Relaxed surfaces of Sc7Zr11B34HgBi (P3m1)

Miller indices refer to the conventional cell with roughly a = 3.2 Å, c = 68.1 Å. A slab's termination, or an adsorbate's site, needn't be the most stable one. Unless it was free, the lattice is the bulk crystal's, which may come from another functional.

A (10-11) slab (136 B, 4 Bi, 4 Hg, 28 Sc and 44 Zr atoms), relaxed in r2SCAN with the first 103 atoms held:
216
Lattice="3.1693 0 0 1.5847 68.117 0 0 0 28.5957" pbc="T T F"
Zr 3.169 5.783 11.714
B 1.585 28.838 11.728
B 3.169 53.604 11.811
Sc 3.169 9.323 11.857
B 1.585 32.345 11.869
Zr 3.169 12.876 12
B 1.585 35.897 12.012
B 3.169 57.152 11.954
Zr 3.169 16.4 12.142
B 3.169 60.716 12.098
B 1.585 39.449 12.156
Sc 3.169 19.943 12.285
B 1.585 42.956 12.297
Hg 3.169 64.775 12.261
Zr 3.169 23.487 12.428
B 1.585 46.507 12.44
Bi 3.169 67.844 12.385
B 1.585 3.971 12.556
Zr 3.169 27.011 12.57
B 1.585 50.06 12.584
B 1.585 7.539 12.7
Sc 3.169 30.555 12.713
B 1.585 53.567 12.725
B 1.585 11.049 12.842
Zr 3.169 34.098 12.856
B 1.585 57.116 12.868
B 1.585 14.6 12.985
Zr 3.169 37.622 12.998
B 1.585 60.688 13.012
B 1.585 18.153 13.128
Sc 3.169 41.165 13.141
B 1.585 21.661 13.27
Zr 3.169 44.709 13.284
B 1.585 25.212 13.413
Zr 3.169 48.233 13.426
B 3.169 3.918 13.47
B 3.169 7.5 13.614
B 1.585 28.765 13.556
Sc 3.169 51.773 13.568
B 1.585 32.271 13.698
Zr 3.169 55.317 13.711
B 3.169 11.013 13.756
B 1.585 35.823 13.841
B 3.169 14.564 13.899
Zr 3.169 58.849 13.854
B 3.169 18.116 14.042
B 1.585 39.375 13.984
Sc 3.169 62.293 13.993
B 1.585 42.882 14.125
B 3.169 21.624 14.184
Sc 1.585 2.23 14.317
B 3.169 25.175 14.327
B 1.585 46.434 14.269
B 1.585 49.987 14.412
Zr 1.585 5.673 14.456
B 3.169 28.727 14.47
Sc 1.585 9.212 14.599
B 3.169 32.234 14.612
B 1.585 53.494 14.553
Zr 1.585 12.766 14.742
B 1.585 57.041 14.696
B 3.169 35.786 14.755
B 1.585 60.606 14.84
Zr 1.585 16.289 14.884
B 3.169 39.338 14.898
Sc 1.585 19.832 15.027
B 3.169 42.845 15.04
Hg 1.585 64.664 15.004
Bi 1.585 67.733 15.128
Zr 1.585 23.377 15.17
B 3.169 46.396 15.183
B 3.169 3.86 15.299
Zr 1.585 26.901 15.312
B 3.169 49.949 15.326
B 3.169 7.429 15.443
Sc 1.585 30.444 15.455
B 3.169 53.457 15.468
B 3.169 10.938 15.584
Zr 1.585 33.987 15.598
B 3.169 57.005 15.611
B 3.169 14.49 15.727
Zr 1.585 37.512 15.74
B 3.169 60.578 15.755
B 3.169 18.043 15.871
Sc 1.585 41.055 15.883
B 3.169 21.55 16.012
Zr 1.585 44.598 16.026
B 1.585 3.807 16.212
B 3.169 25.102 16.155
Zr 1.585 48.123 16.168
B 3.169 28.654 16.299
Sc 1.585 51.663 16.311
B 1.585 7.39 16.357
B 3.169 32.161 16.44
B 1.585 10.902 16.498
Zr 1.585 55.206 16.454
B 1.585 14.453 16.642
B 3.169 35.712 16.583
Zr 1.585 58.738 16.596
B 3.169 39.264 16.727
Sc 1.585 62.182 16.735
B 1.585 18.006 16.785
B 3.169 42.771 16.868
B 1.585 14.726 7.83
B 1.585 18.431 8.025
B 3.169 14.69 8.329
B 3.169 18.419 8.51
B 1.585 28.964 8.464
B 1.585 35.969 8.689
B 3.169 28.939 8.938
B 1.585 39.646 8.877
Zr 1.585 5.87 9.043
Sc 1.585 9.409 9.221
B 3.169 35.931 9.191
Zr 1.585 12.893 9.299
B 1.585 50.189 9.314
Zr 1.585 16.495 9.38
B 3.169 39.635 9.365
Sc 1.585 20.159 9.609
B 1.585 60.795 9.727
Zr 1.585 23.586 9.78
B 3.169 50.16 9.79
B 3.169 4.271 9.864
Zr 1.585 27.072 9.863
B 3.169 7.644 9.99
Sc 1.585 30.716 10.023
B 3.169 11.104 10.15
B 3.169 14.666 10.227
Zr 1.585 34.143 10.162
Zr 1.585 37.723 10.244
B 3.169 60.768 10.219
B 3.169 18.303 10.391
Sc 1.585 41.371 10.458
B 3.169 21.818 10.579
Zr 1.585 44.805 10.639
B 1.585 4.075 10.675
B 3.169 25.284 10.694
Zr 1.585 48.302 10.719
B 3.169 28.877 10.819
B 1.585 7.582 10.868
Sc 1.585 51.939 10.868
B 1.585 11.093 11.031
B 3.169 32.372 11.009
B 1.585 14.645 11.131
B 3.169 35.901 11.095
Zr 1.585 55.407 11.065
Zr 1.585 58.925 11.139
B 1.585 18.248 11.293
B 3.169 39.521 11.251
Sc 1.585 62.458 11.262
B 3.169 43.031 11.427
Sc 3.169 2.378 11.507
B 1.585 21.77 11.46
B 3.169 46.511 11.549
B 1.585 25.267 11.583
B 3.169 50.096 11.675
B 1.585 21.485 16.918
Sc 3.169 1.985 17.017
B 3.169 46.348 17.034
B 1.585 25.1 17.073
B 3.169 49.873 17.118
Zr 3.169 5.453 17.228
B 1.585 28.627 17.159
Sc 3.169 9.126 17.295
B 1.585 32.122 17.349
B 3.169 53.365 17.3
Zr 3.169 12.722 17.447
Zr 3.169 16.195 17.53
B 1.585 35.711 17.474
B 3.169 56.957 17.465
B 1.585 39.189 17.597
B 3.169 60.513 17.592
Sc 3.169 19.641 17.715
B 1.585 42.701 17.773
Hg 3.169 64.538 17.775
Zr 3.169 23.28 17.923
B 1.585 46.325 17.939
B 1.585 3.623 18.029
Zr 3.169 26.857 18.006
B 1.585 49.842 17.992
Sc 3.169 30.281 18.145
B 1.585 7.281 18.243
B 1.585 53.312 18.202
Zr 3.169 33.923 18.306
Bi 3.169 67.578 18.301
B 1.585 10.903 18.389
Zr 3.169 37.414 18.385
B 1.585 56.939 18.371
B 1.585 60.521 18.474
Sc 3.169 40.852 18.566
B 3.169 7.292 18.731
B 3.169 3.454 18.804
B 1.585 21.375 18.806
Zr 3.169 44.499 18.783
B 3.169 10.858 18.873
Zr 3.169 48.084 18.862
B 1.585 25.07 18.977
Sc 3.169 51.465 18.981
B 1.585 32.057 19.231
Zr 3.169 55.109 19.213
B 3.169 21.366 19.296
Zr 3.169 58.694 19.301
B 3.169 25.032 19.48
Sc 3.169 62.094 19.487
B 3.169 32.032 19.705
B 1.585 42.587 19.659
B 1.585 46.296 19.839
Sc 1.585 2.218 19.999
B 3.169 42.576 20.148
B 1.585 53.196 20.09
B 3.169 46.258 20.339
B 1.585 56.906 20.269
B 3.169 53.184 20.579
Hg 1.585 64.537 20.71
B 3.169 56.868 20.771
Bi 1.585 67.904 21.396

A (01-11) slab (136 B, 4 Bi, 4 Hg, 28 Sc and 44 Zr atoms), relaxed in r2SCAN with the first 103 atoms held:
216
Lattice="3.1693 0 0 -1.5847 68.117 0 0 0 28.596" pbc="T T F"
B 1.585 36.265 11.728
Zr 0 59.291 11.715
B 0 11.455 11.813
B 1.585 32.713 11.871
Zr 0 55.759 11.857
B 0 7.945 11.954
B 1.585 29.207 12.012
Sc 0 52.216 12
B 0 4.376 12.098
Zr 0 48.676 12.143
B 1.585 25.655 12.156
Bi 0 0.132 12.269
B 1.585 22.103 12.299
Zr 0 45.151 12.285
B 1.585 18.596 12.44
Sc 0 41.608 12.428
Hg 1.585 65.18 12.393
B 1.585 15.043 12.584
Zr 0 38.065 12.571
B 1.585 61.122 12.557
B 1.585 11.492 12.727
Zr 0 34.54 12.713
B 1.585 57.557 12.7
B 1.585 54.01 12.844
B 1.585 7.979 12.869
Sc 0 30.997 12.856
B 1.585 4.397 13.013
Zr 0 27.454 12.999
B 1.585 50.503 12.985
Zr 0 23.93 13.141
B 1.585 46.95 13.128
Sc 0 20.385 13.284
B 1.585 43.398 13.271
Zr 0 16.842 13.427
B 1.585 39.891 13.413
B 0 61.168 13.471
Zr 0 13.319 13.569
B 1.585 36.339 13.556
B 0 57.595 13.615
Sc 0 9.765 13.712
B 1.585 32.787 13.699
B 1.585 29.281 13.841
B 0 54.047 13.758
Zr 0 6.226 13.855
B 0 50.539 13.899
Sc 0 2.783 13.994
B 1.585 25.729 13.984
B 0 46.986 14.042
B 1.585 22.177 14.127
B 0 43.435 14.186
B 1.585 18.669 14.269
B 0 39.928 14.327
Sc 1.585 62.846 14.319
B 1.585 15.116 14.412
B 0 36.376 14.47
Zr 1.585 59.402 14.457
B 1.585 11.565 14.555
B 0 32.824 14.614
Zr 1.585 55.87 14.6
B 1.585 8.055 14.697
Sc 1.585 52.326 14.743
B 1.585 4.487 14.841
B 0 29.317 14.755
B 0 25.765 14.898
Zr 1.585 48.786 14.885
Bi 1.585 0.243 15.012
B 0 22.213 15.041
Zr 1.585 45.262 15.028
Hg 0 65.291 15.136
B 0 18.706 15.183
Sc 1.585 41.718 15.171
B 0 15.154 15.326
Zr 1.585 38.175 15.313
B 0 61.232 15.299
B 0 57.668 15.443
B 0 11.602 15.469
Zr 1.585 34.651 15.456
B 0 8.09 15.611
Sc 1.585 31.108 15.598
B 0 54.12 15.586
Zr 1.585 27.564 15.741
B 0 50.613 15.727
B 0 4.508 15.755
Zr 1.585 24.04 15.883
B 0 47.06 15.871
Sc 1.585 20.496 16.026
B 0 43.509 16.014
Zr 1.585 16.953 16.169
B 0 40.002 16.155
B 1.585 61.278 16.213
Zr 1.585 13.429 16.311
B 0 36.45 16.299
B 0 32.898 16.442
B 1.585 57.706 16.357
Sc 1.585 9.876 16.455
B 1.585 54.157 16.5
Zr 1.585 6.336 16.597
B 0 29.391 16.583
B 1.585 50.65 16.642
Sc 1.585 2.893 16.736
B 0 25.839 16.727
B 1.585 47.097 16.785
B 0 22.287 16.87
B 1.585 50.306 7.893
B 1.585 39.696 8.32
B 0 50.317 8.366
B 1.585 29.079 8.748
B 0 39.706 8.793
Zr 1.585 59.191 9.026
B 1.585 18.468 9.177
B 0 29.091 9.223
Zr 1.585 55.667 9.198
Sc 1.585 52.188 9.301
Zr 1.585 48.525 9.437
Zr 1.585 45.029 9.637
B 1.585 4.311 9.726
B 0 18.478 9.651
Sc 1.585 41.569 9.733
Zr 1.585 37.916 9.863
B 0 60.821 9.859
B 0 57.448 9.967
Zr 1.585 34.419 10.069
B 0 53.947 10.137
B 0 4.322 10.21
Sc 1.585 30.951 10.156
B 0 50.4 10.243
Zr 1.585 27.306 10.294
B 0 46.803 10.409
Zr 1.585 23.808 10.497
Sc 1.585 20.34 10.585
B 0 43.329 10.569
Zr 1.585 16.692 10.72
B 0 39.787 10.672
B 1.585 61.001 10.65
B 0 36.196 10.838
Zr 1.585 13.187 10.916
B 1.585 57.5 10.857
B 0 32.712 10.993
B 1.585 53.971 11.022
Sc 1.585 9.667 11.074
B 0 29.177 11.104
B 1.585 50.422 11.146
Zr 1.585 6.164 11.152
Sc 1.585 2.626 11.261
B 0 25.585 11.266
B 1.585 46.856 11.297
B 0 22.101 11.421
B 0 18.562 11.531
B 1.585 43.351 11.453
Sc 0 62.676 11.49
B 1.585 39.811 11.575
B 0 14.967 11.693
B 1.585 43.508 16.923
B 0 18.779 16.971
B 1.585 40.035 17.01
Sc 0 63.064 16.989
B 0 15.264 17.169
B 1.585 36.518 17.213
Zr 0 59.616 17.245
B 0 11.678 17.304
Zr 0 55.965 17.34
B 0 8.131 17.44
B 1.585 29.426 17.438
B 1.585 32.903 17.351
Sc 0 52.355 17.435
B 0 4.568 17.576
B 1.585 25.907 17.642
Zr 0 48.943 17.578
B 1.585 18.821 17.844
B 1.585 22.292 17.777
Zr 0 45.374 17.78
Sc 0 41.737 17.856
Zr 0 38.341 18.003
B 1.585 61.473 18.032
Hg 1.585 65.412 18.008
Bi 0 0.373 18.083
B 1.585 15.317 18.075
B 1.585 11.713 18.207
Zr 0 34.775 18.207
B 1.585 8.15 18.343
Sc 0 31.13 18.284
B 1.585 57.817 18.27
Zr 0 27.731 18.431
B 1.585 54.164 18.389
B 1.585 4.55 18.465
Zr 0 24.163 18.636
Sc 0 20.517 18.698
B 1.585 47.238 18.687
B 1.585 43.546 18.814
B 0 57.813 18.775
B 0 61.665 18.817
Zr 0 17.148 18.853
B 0 54.187 18.879
Zr 0 13.593 19.054
B 1.585 36.641 19.114
Sc 0 9.946 19.154
B 1.585 32.943 19.241
B 0 47.243 19.192
Zr 0 6.363 19.279
B 0 43.576 19.305
B 1.585 26.03 19.542
Sc 0 3.059 19.583
B 0 36.645 19.619
B 1.585 22.327 19.666
B 0 32.973 19.73
Sc 1.585 62.953 19.911
B 1.585 15.45 19.971
B 0 26.034 20.047
B 1.585 11.796 20.09
B 1.585 8.16 20.245
B 0 22.354 20.154
B 0 15.458 20.475
B 0 11.804 20.587
B 0 8.205 20.725
Hg 0 65.493 20.912
Bi 1.585 0.842 21.197

A (10-10) slab (136 B, 4 Bi, 4 Hg, 28 Sc and 44 Zr atoms), relaxed in r2SCAN with the first 108 atoms held:
216
Lattice="3.1693 0 0 0 68.0616 0 0 0 26.8938" pbc="T T F"
B 1.585 4.216 11.16
B 1.585 7.801 11.16
B 1.585 11.317 11.16
B 1.585 14.871 11.16
B 1.585 18.426 11.16
B 1.585 21.936 11.16
B 1.585 25.491 11.16
B 1.585 29.046 11.16
B 1.585 32.556 11.16
B 1.585 36.11 11.16
B 1.585 39.665 11.16
B 1.585 43.175 11.16
B 1.585 46.729 11.16
B 1.585 50.285 11.16
B 1.585 53.795 11.16
B 1.585 57.347 11.16
B 1.585 60.922 11.16
Sc 0 2.564 12.075
Zr 0 6.01 12.075
Sc 0 9.552 12.075
Zr 0 13.108 12.075
Zr 0 16.634 12.075
Sc 0 20.18 12.075
Zr 0 23.728 12.075
Zr 0 27.255 12.075
Sc 0 30.801 12.075
Zr 0 34.347 12.075
Zr 0 37.874 12.075
Sc 0 41.42 12.075
Zr 0 44.966 12.075
Zr 0 48.494 12.075
Sc 0 52.037 12.075
Zr 0 55.583 12.075
Zr 0 59.118 12.075
Sc 0 62.565 12.075
B 1.585 4.232 12.989
B 1.585 7.804 12.989
B 1.585 11.316 12.989
B 1.585 14.871 12.989
B 1.585 18.426 12.989
B 1.585 21.936 12.989
B 1.585 25.491 12.989
B 1.585 29.046 12.989
B 1.585 32.556 12.989
B 1.585 36.11 12.989
B 1.585 39.665 12.989
B 1.585 43.175 12.989
B 1.585 46.73 12.989
B 1.585 50.286 12.989
B 1.585 53.795 12.989
B 1.585 57.346 12.989
B 1.585 60.913 12.989
Hg 1.585 64.975 12.989
Bi 1.585 68.046 12.989
B 0 4.216 13.904
B 0 7.801 13.904
B 0 11.317 13.904
B 0 14.871 13.904
B 0 18.426 13.904
B 0 21.936 13.904
B 0 25.491 13.904
B 0 29.046 13.904
B 0 32.556 13.904
B 0 36.11 13.904
B 0 39.665 13.904
B 0 43.175 13.904
B 0 46.729 13.904
B 0 50.285 13.904
B 0 53.795 13.904
B 0 57.347 13.904
B 0 60.922 13.904
Sc 1.585 2.564 14.819
Zr 1.585 6.01 14.819
Sc 1.585 9.552 14.819
Zr 1.585 13.108 14.819
Zr 1.585 16.634 14.819
Sc 1.585 20.18 14.819
Zr 1.585 23.728 14.819
Zr 1.585 27.255 14.819
Sc 1.585 30.801 14.819
Zr 1.585 34.347 14.819
Zr 1.585 37.874 14.819
Sc 1.585 41.42 14.819
Zr 1.585 44.966 14.819
Zr 1.585 48.494 14.819
Sc 1.585 52.037 14.819
Zr 1.585 55.583 14.819
Zr 1.585 59.118 14.819
Sc 1.585 62.565 14.819
B 0 4.232 15.734
B 0 7.804 15.734
B 0 11.316 15.734
B 0 14.871 15.734
B 0 18.426 15.734
B 0 21.936 15.734
B 0 25.491 15.734
B 0 29.046 15.734
B 0 32.556 15.734
B 0 36.11 15.734
B 0 39.665 15.734
B 0 43.175 15.734
B 0 46.73 15.734
B 0 50.286 15.734
B 0 53.795 15.734
B 0 57.346 15.734
B 0 60.913 15.734
Hg 0 64.975 15.734
Bi 0 68.046 15.734
B 1.585 14.802 7.836
B 1.585 36.049 7.836
B 1.585 4.322 7.862
B 1.585 18.488 7.875
B 1.585 29.043 7.892
B 1.585 39.73 7.876
B 1.585 50.292 7.892
B 1.585 60.888 7.879
B 0 4.294 8.347
B 0 14.785 8.339
B 0 36.032 8.339
B 0 18.497 8.363
B 0 29.037 8.366
B 0 39.739 8.364
B 0 50.282 8.367
B 0 60.88 8.368
Sc 1.585 2.538 9.294
Zr 1.585 16.62 9.317
Zr 1.585 37.864 9.319
Sc 1.585 62.619 9.338
Zr 1.585 6.083 9.381
Sc 1.585 9.555 9.445
Zr 1.585 13.038 9.375
Sc 1.585 20.276 9.387
Zr 1.585 23.718 9.428
Zr 1.585 27.21 9.366
Sc 1.585 30.855 9.38
Zr 1.585 34.284 9.381
Sc 1.585 41.517 9.386
Zr 1.585 44.957 9.428
Zr 1.585 48.457 9.367
Sc 1.585 52.103 9.374
Zr 1.585 55.567 9.428
Zr 1.585 59.074 9.361
Bi 0 68.054 9.696
Hg 0 65.053 10.015
B 0 4.227 10.242
B 0 14.836 10.243
B 0 29.048 10.25
B 0 36.078 10.243
B 0 60.911 10.244
B 0 7.838 10.288
B 0 11.276 10.289
B 0 18.461 10.252
B 0 21.976 10.287
B 0 25.457 10.269
B 0 32.548 10.299
B 0 39.701 10.252
B 0 43.216 10.287
B 0 46.699 10.268
B 0 50.291 10.25
B 0 53.828 10.282
B 0 57.31 10.269
B 1.585 4.159 16.616
B 1.585 7.766 16.639
B 1.585 11.344 16.644
B 1.585 14.913 16.621
B 1.585 18.388 16.606
B 1.585 21.901 16.642
B 1.585 29.053 16.595
B 1.585 32.553 16.644
B 1.585 36.144 16.625
B 1.585 39.624 16.607
B 1.585 43.139 16.641
B 1.585 50.284 16.59
B 1.585 53.765 16.641
B 1.585 60.968 16.618
B 1.585 25.524 16.651
B 1.585 46.76 16.651
B 1.585 57.385 16.652
Zr 0 5.945 17.503
Sc 0 9.551 17.532
Zr 0 13.183 17.518
Zr 0 16.647 17.463
Sc 0 20.086 17.507
Zr 0 27.318 17.513
Sc 0 30.746 17.514
Zr 0 34.391 17.528
Zr 0 37.883 17.466
Sc 0 41.323 17.508
Zr 0 48.551 17.513
Sc 0 51.955 17.504
Zr 0 59.174 17.514
Sc 0 2.567 17.612
Zr 0 23.737 17.574
Zr 0 44.973 17.574
Zr 0 55.597 17.576
Sc 0 62.58 17.57
B 1.585 7.707 18.541
B 1.585 11.401 18.533
B 1.585 21.864 18.53
B 1.585 32.565 18.528
B 1.585 43.101 18.531
B 1.585 53.729 18.535
B 1.585 25.569 18.555
B 1.585 46.806 18.555
B 1.585 57.432 18.554
Hg 1.585 65.029 18.64
Bi 1.585 0.227 18.964
B 0 7.737 19.02
B 0 11.37 19.015
B 0 21.872 19.018
B 0 32.558 19.002
B 0 43.109 19.019
B 0 53.738 19.026
B 0 25.553 19.058
B 0 46.789 19.058
B 0 57.415 19.059

A (10-11) slab (136 B, 4 Bi, 4 Hg, 28 Sc and 44 Zr atoms), relaxed in r2SCAN with the first 117 atoms held:
216
Lattice="3.1693 0 0 1.5847 68.117 0 0 0 29.3401" pbc="T T F"
B 1.585 18.153 11.701
Sc 3.169 41.165 11.714
B 1.585 21.661 11.843
Zr 3.169 44.709 11.856
B 3.169 3.918 12.043
B 1.585 25.212 11.986
Zr 3.169 48.233 11.999
B 1.585 28.765 12.129
Sc 3.169 51.773 12.141
B 3.169 7.5 12.187
B 3.169 11.013 12.329
B 1.585 32.271 12.271
Zr 3.169 55.317 12.284
B 1.585 35.823 12.414
Zr 3.169 58.849 12.427
B 3.169 14.564 12.472
B 3.169 18.116 12.615
B 1.585 39.375 12.557
Sc 3.169 62.293 12.566
B 1.585 42.882 12.698
B 3.169 21.624 12.757
B 1.585 46.434 12.842
Sc 1.585 2.23 12.89
B 3.169 25.175 12.9
Zr 1.585 5.673 13.029
B 3.169 28.727 13.043
B 1.585 49.987 12.985
B 1.585 53.494 13.126
Sc 1.585 9.212 13.172
B 3.169 32.234 13.185
Zr 1.585 12.766 13.315
B 3.169 35.786 13.328
B 1.585 57.041 13.269
B 1.585 60.606 13.413
Zr 1.585 16.289 13.457
B 3.169 39.338 13.471
Sc 1.585 19.832 13.6
B 3.169 42.845 13.613
Hg 1.585 64.664 13.577
Zr 1.585 23.377 13.743
Bi 1.585 67.733 13.701
B 3.169 46.396 13.756
B 3.169 3.86 13.872
Zr 1.585 26.901 13.885
B 3.169 49.949 13.899
B 3.169 7.429 14.016
Sc 1.585 30.444 14.028
B 3.169 53.457 14.041
B 3.169 10.938 14.157
Zr 1.585 33.987 14.171
B 3.169 57.005 14.184
B 3.169 14.49 14.3
Zr 1.585 37.512 14.313
B 3.169 60.578 14.328
B 3.169 18.043 14.444
Sc 1.585 41.055 14.456
B 3.169 21.55 14.585
Zr 1.585 44.598 14.599
B 3.169 25.102 14.728
Zr 1.585 48.123 14.741
B 1.585 3.807 14.785
B 1.585 7.39 14.93
B 3.169 28.654 14.872
Sc 1.585 51.663 14.884
B 3.169 32.161 15.013
Zr 1.585 55.206 15.027
B 1.585 10.902 15.071
B 1.585 14.453 15.215
B 3.169 35.712 15.156
Zr 1.585 58.738 15.169
B 3.169 39.264 15.3
Sc 1.585 62.182 15.308
B 1.585 18.006 15.358
B 3.169 42.771 15.441
B 1.585 21.513 15.499
Sc 3.169 2.119 15.633
B 1.585 25.065 15.643
B 3.169 46.323 15.584
B 3.169 49.876 15.727
Zr 3.169 5.562 15.772
B 1.585 28.617 15.786
Sc 3.169 9.102 15.914
B 1.585 32.124 15.927
B 3.169 53.383 15.869
B 3.169 56.93 16.012
Zr 3.169 12.655 16.058
B 1.585 35.675 16.07
Zr 3.169 16.178 16.2
B 1.585 39.227 16.214
B 3.169 60.495 16.156
Sc 3.169 19.721 16.343
Hg 3.169 64.554 16.319
B 1.585 42.734 16.355
Bi 3.169 67.623 16.443
Zr 3.169 23.266 16.486
B 1.585 46.286 16.498
B 1.585 3.749 16.614
Zr 3.169 26.79 16.628
B 1.585 49.839 16.642
B 1.585 7.318 16.758
Sc 3.169 30.333 16.771
B 1.585 53.346 16.783
B 1.585 10.828 16.9
Zr 3.169 33.877 16.914
B 1.585 56.894 16.926
B 1.585 14.379 17.043
Zr 3.169 37.401 17.056
B 1.585 60.467 17.07
B 1.585 17.932 17.186
Sc 3.169 40.944 17.199
B 1.585 21.439 17.328
Zr 3.169 44.487 17.341
B 3.169 3.697 17.528
B 1.585 24.991 17.471
Zr 3.169 48.012 17.484
B 1.585 28.543 17.614
Sc 3.169 51.552 17.626
B 1.585 50.182 7.889
B 3.169 50.155 8.348
B 1.585 60.776 8.3
B 3.169 4.156 8.752
B 3.169 60.75 8.787
B 3.169 14.619 9.144
B 1.585 4.108 9.235
B 3.169 18.294 9.33
Zr 1.585 48.232 9.28
Sc 1.585 51.944 9.451
B 1.585 14.583 9.648
Zr 1.585 55.402 9.635
Zr 1.585 58.904 9.71
B 1.585 18.282 9.819
B 3.169 28.861 9.77
Sc 1.585 62.45 9.827
B 3.169 35.857 9.997
Sc 3.169 2.314 10.111
B 3.169 39.46 10.143
B 1.585 28.835 10.247
B 3.169 46.624 10.19
B 3.169 50.081 10.238
Zr 3.169 5.854 10.341
B 3.169 53.634 10.429
Bi 3.169 67.871 10.411
Sc 3.169 9.321 10.545
B 1.585 35.82 10.505
B 3.169 57.109 10.548
Zr 3.169 12.799 10.615
B 1.585 39.467 10.65
Hg 3.169 64.862 10.595
Zr 3.169 16.374 10.699
B 3.169 60.708 10.663
Sc 3.169 20.019 10.913
B 1.585 46.466 10.967
B 1.585 3.965 11.127
Zr 3.169 23.472 11.096
B 1.585 50.035 11.14
Zr 3.169 26.974 11.174
B 1.585 7.571 11.318
Sc 3.169 30.608 11.332
B 1.585 53.591 11.312
B 1.585 57.094 11.436
B 1.585 11.005 11.458
Zr 3.169 34.039 11.475
B 1.585 14.56 11.555
Zr 3.169 37.597 11.56
B 1.585 60.671 11.571
B 3.169 7.254 17.661
B 3.169 10.822 17.81
B 1.585 32.063 17.767
Zr 3.169 55.116 17.781
B 3.169 14.388 17.93
B 1.585 35.625 17.902
Zr 3.169 58.67 17.863
B 1.585 39.129 18.03
B 3.169 17.86 18.056
Sc 3.169 62.077 18.058
B 3.169 21.368 18.233
B 1.585 42.684 18.199
Sc 1.585 2.024 18.427
B 3.169 24.987 18.389
B 1.585 46.256 18.374
Zr 1.585 5.406 18.455
B 3.169 28.517 18.475
Sc 1.585 8.999 18.624
B 3.169 32.015 18.669
B 1.585 53.251 18.693
Zr 1.585 12.623 18.758
Zr 1.585 16.085 18.842
B 3.169 35.609 18.792
B 1.585 56.898 18.834
B 3.169 39.085 18.913
Sc 1.585 19.519 19.024
B 3.169 42.638 19.102
Zr 1.585 23.164 19.239
B 3.169 46.097 19.151
B 3.169 53.257 19.202
Hg 1.585 64.488 19.224
Zr 1.585 26.745 19.322
B 3.169 56.86 19.343
Sc 1.585 30.174 19.463
B 3.169 7.124 19.561
Zr 1.585 33.821 19.624
B 3.169 10.804 19.699
Zr 1.585 37.313 19.705
Bi 1.585 67.743 19.678
Sc 1.585 40.777 19.889
B 1.585 7.134 20.044
B 3.169 21.254 20.118
Zr 1.585 44.488 20.059
B 1.585 10.753 20.181
B 3.169 24.956 20.292
B 1.585 21.243 20.607
B 3.169 31.952 20.55
B 1.585 24.919 20.795
B 1.585 31.928 21.023
B 3.169 42.566 20.991
B 1.585 42.54 21.451
